Relaxed point defects in Li2Si2GaInTe2Se6 (P1)

Each is one defect in a periodic cell, named by the atoms that it adds and removes. Nearby atoms may have rearranged, and its site needn't be the most stable one. Unless it was free, the lattice is the bulk crystal's, which may come from another functional.

One interstitial Te atom (Ga4In4Li8Se24Si8Te9, charge -3, atomic moments summing to 0.6 μB), relaxed in r2SCAN+rVV10:
57
Lattice="8.1624 6.8074 6.3858 -8.2135 6.9033 -6.4237 -8.3061 -6.8434 6.5995" pbc="T T T"
Se -7.995 5.637 -4.041
Si -4.46 7.712 -3.313
In -10.301 4.796 -3.249
Se -4.157 8.151 -1.045
Se -12.34 1.447 -0.878
Se -4.107 1.363 -0.919
Te -6.282 4.542 -0.944
Se -1.961 4.665 -0.783
Se -8.201 1.003 -0.651
Se -10.113 4.698 -0.624
Se -1.83 11.352 -0.563
Si -0.101 5.632 -0.011
Li -4.013 5.864 0.03
Ga -6.181 2.143 0.069
Si -8.222 5.716 0.143
Si -0.018 12.484 0.067
Te -2.302 2.109 2.215
Te -2.213 8.938 2.218
Se -7.698 -1.447 2.263
Te -10.541 1.431 2.289
Se -7.92 5.511 2.35
Se 0.021 5.459 2.267
Se 2.01 2.101 2.356
Se 2.053 9.403 2.405
Se -6.125 2.291 2.525
Se -4.421 -1.061 2.559
Se -4.454 5.815 2.553
Se -13.115 -1.247 2.685
In -10.401 -1.694 3.033
Si 3.875 8.15 3.148
Li 0.182 7.829 3.169
Si -4.281 7.988 3.223
Li -8.04 0.82 3.344
Li -0.038 1.01 3.306
Si -4.327 1.104 3.278
In -2.227 4.69 3.28
Te 1.958 4.459 5.247
Te -6.351 4.54 5.547
Te -6.402 -2.366 5.588
Se -4.147 1.341 5.561
Se -8.323 -5.916 5.801
Se -0.065 1.005 5.84
Se -8.281 0.982 5.883
Se -1.95 4.664 5.901
Ga 2.038 2.091 6.382
Li 4.224 5.765 6.398
Ga -6.292 -4.814 6.522
Si 0.081 5.628 6.456
Li -4.043 -1.071 6.603
Ga -6.243 2.131 6.594
Li -4.059 5.964 6.69
Se -5.217 -0.565 8.807
Te -2.339 2.295 8.808
Se 2.182 2.293 8.836
Te -3.556 -2.793 8.902
Li 0.127 1.024 9.58
In -2.081 -0.774 10.161

Se in place of one Li atom (Ga4In4Li7Se25Si8Te8, charge +2, atomic moments summing to 0.6 μB), loosely relaxed in r2SCAN+rVV10:
56
Lattice="8.1624 6.8074 6.3858 -8.2135 6.9033 -6.4237 -8.3061 -6.8434 6.5995" pbc="T T T"
Se -7.987 5.603 -4.165
In -10.29 4.71 -3.207
Te -6.379 4.575 -1.031
Se -4.072 8.323 -0.984
Se -12.281 1.508 -0.901
Se -4.076 1.476 -0.945
Se -1.98 11.502 -0.668
Se -8.294 1.041 -0.626
Se -10.267 4.659 -0.585
Se -1.985 4.667 -0.613
Ga -6.221 2.133 -0.022
Si -0.05 5.681 0.004
Li -4.096 5.966 -0.01
Si -8.342 5.608 0.088
Te -2.208 8.941 2.141
Te -2.288 2.2 2.225
Te -10.436 2.161 2.273
Se 2.346 2.374 2.284
Se 0.193 5.417 2.266
Se -8.099 5.514 2.342
Se 2.156 9.138 2.347
Se -8.046 -1.363 2.386
Se -6.002 2.359 2.431
Se -4.349 -1.052 2.544
Se -4.432 5.857 2.547
Se -12.63 -0.991 2.681
Li 0.153 7.796 3.189
Si -4.281 8.035 3.21
Si 3.962 7.998 3.153
Li -8.068 1.01 3.301
Si -4.337 1.075 3.303
Si -12.465 1.172 3.33
In -10.414 4.745 3.314
In -2.135 4.897 3.283
In -10.357 -2.101 3.365
Se -0.043 1.489 3.566
Te 1.812 4.545 5.391
Te -6.416 -2.297 5.505
Te -6.396 4.539 5.537
Se -4.124 1.405 5.552
Se -8.315 -5.817 5.899
Se -8.341 1.015 5.868
Se -2.046 4.64 5.87
Se -0.168 1.042 6.017
Ga -6.216 -4.733 6.434
Li 4.126 5.911 6.362
Li -4.162 -0.955 6.534
Ga -6.276 2.097 6.518
Ga 2.085 2.199 6.456
Si -8.37 5.703 6.528
Si -0.127 5.681 6.519
Li -4.136 5.966 6.518
Te -2.289 2.119 8.735
Se 2.111 2.285 8.877
Se -4.458 -1.019 9.085
Li 0.062 0.976 9.731

Li in place of one Se atom (Ga4In4Li9Se23Si8Te8, charge -2, atomic moments summing to 0.6 μB), loosely relaxed in r2SCAN+rVV10:
56
Lattice="8.1624 6.8074 6.3858 -8.2135 6.9033 -6.4237 -8.3061 -6.8434 6.5995" pbc="T T T"
Se -8.019 5.567 -4.179
In -10.265 4.713 -3.174
Si -4.605 8.237 -3.013
Se -4.068 1.36 -0.974
Te -6.321 4.46 -1.029
Se -12.49 1.471 -0.839
Se -1.9 4.703 -0.657
Se -3.972 8.199 -0.748
Se -8.259 0.974 -0.61
Se -1.967 11.336 -0.648
Se -10.17 4.693 -0.541
Si -0.12 12.527 -0.076
Ga -6.181 2.064 0.019
Si -8.217 5.692 0.058
Li -4.078 5.844 0.052
Se 0.36 5.483 2.166
Te -2.139 2.201 2.274
Se -7.982 5.527 2.323
Te -2.247 8.894 2.311
Se 2.115 9.098 2.336
Se -8.068 -1.363 2.404
Te -10.753 2.172 2.357
Se -6.045 2.241 2.451
Se -4.606 5.853 2.545
Se -4.3 -1.024 2.554
Li 2.243 3.671 2.569
Se -12.716 -0.829 2.745
Li 0.496 1.059 3.069
Si 3.927 7.971 3.121
Li -8.237 1.044 3.237
Si -4.183 1.158 3.227
In -2.151 4.928 3.219
Li 0.12 7.759 3.223
In -10.467 -2.004 3.313
In -10.293 4.732 3.304
Si -4.39 7.981 3.317
Te -6.376 -2.399 5.454
Se -4.13 1.41 5.524
Te 1.858 4.425 5.466
Te -6.39 4.56 5.53
Se 0.082 0.943 5.699
Se -8.466 -5.937 5.752
Se -8.335 1.044 5.834
Se -2.065 4.609 5.94
Li -4.154 -0.981 6.389
Li 4.191 5.808 6.391
Si -8.216 -1.151 6.503
Ga 2.127 1.997 6.539
Ga -6.269 2.128 6.469
Si -0.141 5.605 6.525
Li -4.149 6.007 6.603
Ga -6.447 -4.799 6.961
Te -2.347 2.152 8.694
Se 2.084 2.324 8.919
Se -4.367 -1.041 8.969
Li 0.04 0.978 9.658

Li in place of one Si atom (Ga4In4Li9Se24Si7Te8, charge -2, atomic moments summing to 0.6 μB), loosely relaxed in r2SCAN+rVV10:
56
Lattice="8.1624 6.8074 6.3858 -8.2135 6.9033 -6.4237 -8.3061 -6.8434 6.5995" pbc="T T T"
Se -7.987 5.544 -4.164
In -10.278 4.819 -3.137
Li -4.648 8.156 -3.045
Se -4.032 1.41 -0.964
Te -6.313 4.566 -1.004
Se -12.444 1.519 -0.827
Se -4.058 8.361 -0.757
Se -8.226 1.039 -0.622
Se -1.961 4.695 -0.644
Se -1.967 11.425 -0.645
Se -10.206 4.717 -0.526
Si -0.083 12.539 -0.051
Ga -6.156 2.141 -0.011
Si -0.052 5.754 -0.019
Li -4.052 6.055 -0.007
Si -8.26 5.709 0.118
Te -10.517 1.94 2.227
Te -2.19 2.137 2.234
Se -7.989 -1.403 2.349
Se 1.856 2.48 2.26
Se 0.122 5.675 2.255
Te -2.246 9.039 2.303
Se 2.226 9.101 2.34
Se -6.079 2.289 2.442
Se -8.102 5.407 2.369
Se -4.323 -0.992 2.537
Se -12.313 -0.788 2.529
Se -4.388 5.884 2.574
Li -8.161 0.98 3.242
Li 0.185 1.001 3.23
Si -4.26 1.176 3.229
In -2.112 4.757 3.192
Li 0.109 7.969 3.228
In -10.333 -2.124 3.308
In -10.412 4.471 3.307
Si -4.331 8.061 3.294
Te 1.833 4.466 5.413
Te -6.449 -2.247 5.469
Se -4.144 1.418 5.522
Te -6.387 4.566 5.528
Se -8.392 -5.89 5.771
Se -0.005 0.972 5.832
Se -8.346 1.084 5.831
Se -2.013 4.68 5.808
Li 4.118 5.822 6.345
Li -4.16 -0.957 6.522
Ga -6.266 2.136 6.494
Ga 2.116 2.07 6.523
Si -0.068 5.656 6.478
Li -4.101 5.963 6.462
Ga -6.408 -4.674 6.584
Te -2.237 2.061 8.707
Se 2.044 2.262 8.962
Se -4.412 -1.094 9.074
Li 0.069 0.844 9.661
Si -4.284 1.078 9.727

Ga in place of one Se atom (Ga5In4Li8Se23Si8Te8, charge -2, atomic moments summing to 0.6 μB), relaxed in r2SCAN+rVV10:
56
Lattice="8.1624 6.8074 6.3858 -8.2135 6.9033 -6.4237 -8.3061 -6.8434 6.5995" pbc="T T T"
Se -7.609 5.559 -4.019
In -10.262 5.198 -3.49
Se -4.076 8.335 -1.04
Se -4.049 1.305 -0.934
Se -12.278 1.567 -0.931
Te -6.287 4.546 -0.942
Se -10.181 4.697 -0.765
Se -1.986 4.695 -0.677
Se -8.212 1.044 -0.648
Ga -2.245 11.815 -0.167
Ga -6.137 2.141 0.045
Si -0.07 5.698 -0.008
Li -4.054 5.997 -0.018
Si -8.325 5.653 0.083
Si 0.105 12.414 0.124
Te -2.21 9.179 2.132
Te -2.237 2.014 2.244
Te -10.493 2.179 2.246
Se -8.029 -1.325 2.331
Se 2.2 2.297 2.326
Se -8.196 5.437 2.312
Se 0.099 5.517 2.262
Se 2.195 9.117 2.386
Se -6.08 2.434 2.484
Se -4.366 5.931 2.51
Se -12.688 -1.004 2.619
Se -4.717 -0.994 2.729
Li 0.069 7.908 3.148
Si 3.965 7.882 3.135
In -10.377 -2.08 3.25
Li 0.199 0.968 3.204
Li -8.133 1.055 3.238
In -2.187 4.649 3.198
Si -4.22 8.123 3.155
Si -4.38 1.141 3.291
Si -12.519 1.179 3.264
In -10.456 4.668 3.721
Te 1.748 4.452 5.316
Te -6.433 -2.314 5.545
Te -6.277 4.485 5.507
Se -4.069 1.399 5.564
Se -0.047 0.944 5.754
Se -8.252 1.03 5.835
Se -8.219 -5.972 5.877
Se -2.075 4.687 5.851
Ga 1.996 2.058 6.382
Ga -6.24 -4.752 6.487
Li -4.031 -1 6.49
Ga -6.167 2.106 6.548
Si -0.119 5.67 6.457
Li -4.131 6.02 6.47
Li 3.621 5.898 6.62
Te -2.262 2.059 8.78
Se 2.107 2.253 8.821
Se -4.447 -1.071 8.986
Li 0.109 0.838 9.698

In in place of one Se atom (Ga4In5Li8Se23Si8Te8, charge -2, atomic moments summing to 0.6 μB), relaxed in r2SCAN+rVV10:
56
Lattice="8.1624 6.8074 6.3858 -8.2135 6.9033 -6.4237 -8.3061 -6.8434 6.5995" pbc="T T T"
Se -7.612 5.59 -4.003
In -10.245 5.172 -3.433
Se -4.061 8.327 -1.046
Se -4.04 1.299 -0.939
Se -12.28 1.562 -0.93
Te -6.275 4.551 -0.945
Se -8.189 1.041 -0.651
Se -10.169 4.686 -0.727
Se -1.975 4.7 -0.682
In -2.406 11.673 -0.182
Ga -6.122 2.155 0.047
Si -0.063 5.705 -0.013
Li -4.04 5.994 -0.014
Si -8.306 5.664 0.08
Si 0.104 12.42 0.132
Te -2.249 2.039 2.237
Te -10.484 2.102 2.184
Te -2.176 9.134 2.186
Se -8.015 -1.34 2.324
Se 2.222 2.304 2.328
Se -8.178 5.453 2.309
Se 0.106 5.5 2.256
Se 2.199 9.128 2.39
Se -6.084 2.44 2.489
Se -4.378 5.915 2.507
Se -12.71 -1.024 2.631
Se -4.705 -0.972 2.775
Si 3.969 7.883 3.123
In -10.377 -2.077 3.241
Li -8.117 1.036 3.243
Li 0.194 1.003 3.194
In -2.187 4.665 3.204
Li 0.112 7.873 3.159
Si -4.216 8.101 3.162
Si -12.512 1.161 3.255
Si -4.376 1.166 3.312
In -10.46 4.626 3.582
Te 1.723 4.449 5.288
Te -6.426 -2.309 5.544
Te -6.26 4.503 5.518
Se -4.053 1.432 5.578
Se -0.035 0.953 5.749
Se -8.247 1.041 5.837
Se -8.216 -5.962 5.89
Se -2.088 4.706 5.855
Ga 2.012 2.064 6.372
Ga -6.238 -4.747 6.487
Li -4.03 -0.974 6.458
Si -0.121 5.668 6.455
Li -4.136 6.032 6.494
Ga -6.162 2.124 6.551
Li 3.437 5.987 6.672
Te -2.25 2.055 8.784
Se 2.132 2.258 8.811
Se -4.475 -1.056 8.942
Li 0.119 0.855 9.711

In in place of one Ga atom (Ga3In5Li8Se24Si8Te8, charge -2), relaxed in r2SCAN+rVV10:
56
Lattice="8.1624 6.8074 6.3858 -8.2135 6.9033 -6.4237 -8.3061 -6.8434 6.5995" pbc="T T T"
Se -7.795 5.557 -4.177
In -10.337 5.048 -3.324
Si -4.379 7.957 -3.242
Te -6.354 4.579 -0.958
Se -4.113 8.206 -0.957
Se -12.192 1.426 -0.9
Se -4.066 1.46 -0.945
Se -1.904 4.623 -0.675
Se -8.226 1.03 -0.635
Se -10.229 4.669 -0.568
Se -1.962 11.481 -0.6
Ga -6.19 2.157 0.016
Si -0.078 5.721 0.012
Li -3.999 5.855 0.033
Si -8.345 5.678 0.116
Te -2.247 9.062 2.193
Te -10.545 2.014 2.346
Te -2.227 2.016 2.251
Se 0.158 5.499 2.279
Se -7.751 -1.308 2.367
Se -6.097 2.407 2.448
Se -8.128 5.472 2.38
Se 2.133 9.075 2.364
Se -4.646 -1.016 2.489
Se 2.117 2.393 2.536
Se -13 -0.987 2.594
Se -4.34 5.799 2.566
Si 4.009 8.015 3.138
In -10.377 -1.722 3.152
Si -4.381 1.116 3.21
Li 0.039 7.856 3.183
Si -4.213 7.99 3.208
Li 0.143 0.937 3.269
Li -8.097 1.004 3.303
In -10.416 4.635 3.345
In -2.101 4.627 3.278
Te 1.886 4.457 5.39
Te -6.344 -2.122 5.549
Se -4.164 1.439 5.494
Te -6.402 4.512 5.46
Se -8.435 -5.893 5.814
Se -0.071 0.968 5.818
Se -8.367 1.068 5.87
Se -1.952 4.685 5.936
Li 4.127 5.901 6.392
In -6.247 -4.699 6.535
Ga -6.275 2.114 6.519
Ga 2.01 2.054 6.466
Si 0.027 5.684 6.536
Li -4.138 5.909 6.516
Li -4.009 -0.867 6.587
Si -8.316 5.687 6.576
Te -2.328 2.234 8.726
Se 2.114 2.169 8.911
Se -4.415 -1.027 9.102
Li -0.039 0.951 9.64

Li in place of one Ga atom (Ga9In10Li21Se60Si20Te20, charge -2), loosely relaxed in r2SCAN+rVV10:
140
Lattice="16.5196 -0.0599 -0.1758 -8.0906 -6.7894 -12.8784 -8.2391 13.7587 -6.4426" pbc="T T T"
Se 0.352 5.51 -17.241
Se 2.397 2.337 -17.1
Se -7.884 5.567 -17.109
Se -5.877 2.346 -17.01
Se -4.187 5.911 -16.931
Se -12.449 5.962 -16.829
Li 0.357 1.045 -16.257
Li 0.412 7.872 -16.306
Si -4.069 8.089 -16.254
Si -4.066 1.198 -16.219
In -10.213 4.828 -16.169
In -1.927 4.782 -16.249
Li -7.937 7.928 -16.184
Li -7.895 1.043 -16.099
Si -12.314 1.251 -16.143
Si -12.422 8.152 -16.103
Te 2.082 -2.281 -14.026
Te -6.2 -2.195 -13.964
Se 4.331 1.468 -14.028
Te 2.056 4.576 -14.049
Se -3.944 8.358 -13.96
Se -3.94 1.504 -13.939
Te -6.177 4.632 -13.945
Se -12.181 8.328 -13.802
Se 6.47 -2.105 -13.68
Se 0.141 1.05 -13.701
Se 0.127 7.909 -13.723
Se -1.803 -2.149 -13.598
Se -8.191 1.189 -13.553
Se -1.819 4.711 -13.622
Se -8.139 7.957 -13.621
Se -10.055 4.737 -13.54
Ga 2.204 2.154 -13.052
Li 4.333 5.925 -13.053
Ga 2.216 8.997 -13.082
Ga 2.241 -4.717 -13.038
Si 0.123 -1.128 -12.963
Li -3.996 -0.888 -13.003
Li 4.346 -0.882 -13.038
Ga -6.077 2.187 -12.977
Si 0.106 5.742 -12.985
Li -3.918 6.009 -12.97
Ga -6.065 9.045 -12.973
Li -6.061 -4.753 -12.934
Si -8.064 -1.044 -12.927
Si -8.141 5.777 -12.897
Te 6.161 8.991 -10.854
Te 6.238 -4.713 -10.825
Se 8.596 -1.324 -10.805
Te 6.179 2.141 -10.842
Te -2.067 2.165 -10.759
Te -2.084 9.027 -10.766
Te -2.068 -4.72 -10.699
Se 0.326 -1.324 -10.696
Se 0.313 5.519 -10.717
Se 2.349 -4.538 -10.594
Se 2.313 2.32 -10.613
Se -7.948 5.56 -10.628
Se 2.289 9.176 -10.629
Se 4.029 -1.001 -10.49
Se -5.928 2.358 -10.527
Se 3.998 5.853 -10.511
Se -5.96 9.211 -10.532
Se -5.91 -4.484 -10.417
Se -4.237 -0.97 -10.42
Se -4.252 5.896 -10.427
Li 8.551 0.998 -9.86
In 6.325 -2.106 -9.833
Li 0.283 1.018 -9.756
Si 4.119 1.173 -9.814
In 6.268 4.739 -9.845
In -1.993 4.759 -9.752
Li 0.264 7.869 -9.78
Si 4.095 8.033 -9.837
In -2.022 11.629 -9.756
In 6.247 11.582 -9.817
In -1.98 -2.116 -9.743
Si -4.131 1.196 -9.737
Li -8.001 7.911 -9.686
Si -4.147 8.071 -9.74
Te 10.277 -2.332 -7.621
Te 1.982 4.551 -7.557
Te 1.961 11.421 -7.56
Te 2.012 -2.29 -7.524
Se 4.266 1.452 -7.536
Te -6.26 4.588 -7.456
Se -4.022 8.335 -7.456
Se 4.216 8.281 -7.545
Te -6.326 11.485 -7.467
Se -3.98 1.475 -7.447
Se 8.354 1.004 -7.301
Se 8.311 7.864 -7.309
Se 6.411 -2.185 -7.203
Se 0.084 1.033 -7.204
Se 6.387 4.663 -7.229
Se 0.035 7.886 -7.228
Se 6.323 11.328 -7.224
Se -1.867 -2.163 -7.114
Se -1.896 4.691 -7.134
Se -1.927 11.543 -7.133
Li 4.299 -0.906 -6.558
Ga 10.414 2.102 -6.637
Si 8.308 5.694 -6.57
Li 4.26 5.926 -6.573
Ga 2.096 8.991 -6.57
Si 8.165 12.571 -6.641
Li 4.284 12.759 -6.608
Si 8.339 -1.171 -6.545
Si 0.051 -1.138 -6.456
Li -3.979 -0.884 -6.463
Ga 2.148 2.134 -6.512
Si 0.034 5.71 -6.48
Li -3.999 5.984 -6.474
Ga -6.152 9.071 -6.497
Si -0.002 12.57 -6.497
Li -4.038 12.947 -6.527
Te 6.147 2.125 -4.448
Te 6.081 8.961 -4.351
Se 8.531 -1.376 -4.276
Te -2.129 2.158 -4.268
Se 8.505 5.487 -4.308
Te -2.149 8.999 -4.265
Se 0.261 -1.343 -4.191
Se 10.517 2.263 -4.198
Se 0.265 5.495 -4.217
Se 12.233 -1.046 -4.091
Se 2.29 2.262 -4.109
Se 3.989 -1.01 -4.034
Se 3.951 5.82 -4.034
Se -4.305 5.865 -3.934
Li 8.454 0.987 -3.358
Si 12.337 1.128 -3.412
Si 4.142 1.157 -3.278
In 6.205 4.671 -3.344
Li 0.238 1.001 -3.171
In -2.035 4.743 -3.227
Se 12.463 1.383 -1.121
Se 4.268 1.467 -1.101
Se 8.251 0.989 -0.792
Se -0.163 0.965 -0.708

Li in place of one In atom (Ga10In9Li21Se60Si20Te20, charge -2), relaxed in r2SCAN+rVV10:
140
Lattice="16.5196 -0.0599 -0.1758 -8.0906 -6.7894 -12.8784 -8.2391 13.7587 -6.4426" pbc="T T T"
Se 0.365 5.519 -17.218
Se 2.386 2.318 -17.091
Se -7.88 5.565 -17.12
Se -5.875 2.357 -17.007
Se -4.192 5.894 -16.937
Se -12.496 5.9 -16.791
Li 0.319 7.865 -16.265
Li 0.351 1.018 -16.237
Li -7.912 1.06 -16.158
Si -4.073 1.2 -16.212
In -10.206 4.847 -16.177
In -1.935 4.773 -16.243
Li -8.038 7.964 -16.236
Si -12.278 8.118 -16.2
Si -4.104 8.071 -16.245
Si -12.317 1.245 -16.126
Te 2.083 -2.29 -14.068
Se 4.326 1.455 -14.017
Te -6.207 4.597 -13.961
Te 2.052 4.567 -14.028
Se -3.966 8.323 -13.959
Te -6.165 -2.26 -13.939
Se -3.946 1.459 -13.927
Se -12.229 8.356 -13.878
Se 6.466 -2.185 -13.688
Se 0.163 1.009 -13.695
Se 0.104 7.895 -13.706
Se -1.782 -2.136 -13.607
Se -8.118 1.064 -13.604
Se -10.07 4.735 -13.551
Se -1.825 4.688 -13.624
Se -8.153 7.942 -13.643
Li 4.329 5.962 -13.074
Ga 2.193 8.992 -13.083
Ga 2.243 -4.679 -13.03
Li 4.329 -0.916 -13.046
Ga 2.186 2.136 -13.036
Si 0.096 5.721 -12.972
Li -3.941 5.974 -12.974
Ga -6.089 9.056 -12.992
Ga -6.007 -4.675 -12.912
Si 0.164 -1.16 -12.874
Si -8.117 -1.112 -12.869
Ga -6.061 2.18 -12.934
Si -8.154 5.773 -12.906
Li -3.888 -0.887 -12.837
Te 6.15 8.992 -10.883
Te 6.203 -4.725 -10.815
Se 8.6 -1.377 -10.777
Te 6.173 2.119 -10.837
Te -2.103 9.028 -10.767
Te -2.073 -4.602 -10.711
Se 0.282 -1.412 -10.692
Te -2.097 2.125 -10.734
Se 0.287 5.516 -10.706
Se 2.33 -4.543 -10.584
Se 2.3 2.3 -10.595
Se -7.961 5.562 -10.634
Se 2.285 9.155 -10.63
Se -5.935 -4.563 -10.493
Se 4.007 -1.024 -10.496
Se -5.944 2.398 -10.521
Se 3.993 5.849 -10.521
Se -5.972 9.195 -10.537
Se -4.251 -1.01 -10.363
Se -4.264 5.885 -10.427
Li 8.567 0.987 -9.861
In 6.258 4.724 -9.859
In 6.26 11.601 -9.924
In 6.286 -2.116 -9.833
Li 0.263 0.895 -9.788
Si -4.19 1.106 -9.771
Si 4.108 1.153 -9.818
In -2.013 4.706 -9.764
Li 0.249 7.865 -9.778
Si 4.102 8.027 -9.842
In -2.024 11.627 -9.764
Li -1.993 -2.011 -9.713
Li -8.02 7.912 -9.699
Si -4.165 8.055 -9.75
Te 10.281 -2.332 -7.626
Se 4.235 8.295 -7.551
Te 1.962 11.413 -7.568
Te 2.022 -2.281 -7.508
Se 4.26 1.441 -7.536
Se -4.021 1.479 -7.475
Te -6.278 4.587 -7.461
Te 1.99 4.551 -7.548
Se -4.027 8.325 -7.461
Te -6.276 11.451 -7.465
Se 8.327 0.993 -7.296
Se 8.304 7.864 -7.313
Se 6.351 11.506 -7.283
Se -1.84 -2.185 -7.158
Se 6.394 -2.207 -7.21
Se 0.085 1.013 -7.208
Se 6.366 4.662 -7.238
Se 0.049 7.885 -7.219
Se -1.89 4.687 -7.135
Se -1.917 11.546 -7.144
Ga 10.405 2.085 -6.656
Si 8.324 -1.188 -6.568
Ga 2.121 2.11 -6.557
Si 8.289 5.684 -6.58
Li 4.254 5.94 -6.574
Ga 2.114 8.99 -6.569
Si 8.261 12.533 -6.61
Li 4.242 12.786 -6.604
Si -0.008 -1.186 -6.471
Li -3.88 -0.897 -6.529
Li 4.283 -0.918 -6.548
Si 0.035 5.705 -6.492
Li -4.003 5.966 -6.487
Ga -6.148 9.024 -6.478
Si 0.009 12.578 -6.504
Li -4.008 12.855 -6.438
Te 6.109 2.127 -4.353
Te 6.081 8.965 -4.352
Se 8.517 -1.385 -4.294
Te -2.15 2.148 -4.272
Se 8.494 5.469 -4.32
Te -2.171 9.015 -4.26
Se 0.285 -1.324 -4.19
Se 10.505 2.263 -4.214
Se 0.235 5.501 -4.222
Se 12.22 -1.053 -4.129
Se 2.252 2.299 -4.116
Se 3.956 -1.015 -4.002
Se 3.932 5.825 -4.036
Se -4.321 5.862 -3.941
Li 8.467 0.97 -3.36
Si 12.311 1.11 -3.425
Li 0.211 1.011 -3.268
Si 4.056 1.16 -3.31
In -2.064 4.733 -3.251
In 6.199 4.715 -3.314
Se 12.451 1.378 -1.14
Se 4.212 1.435 -1.027
Se 8.274 0.986 -0.805
Se 0.013 1.011 -0.712
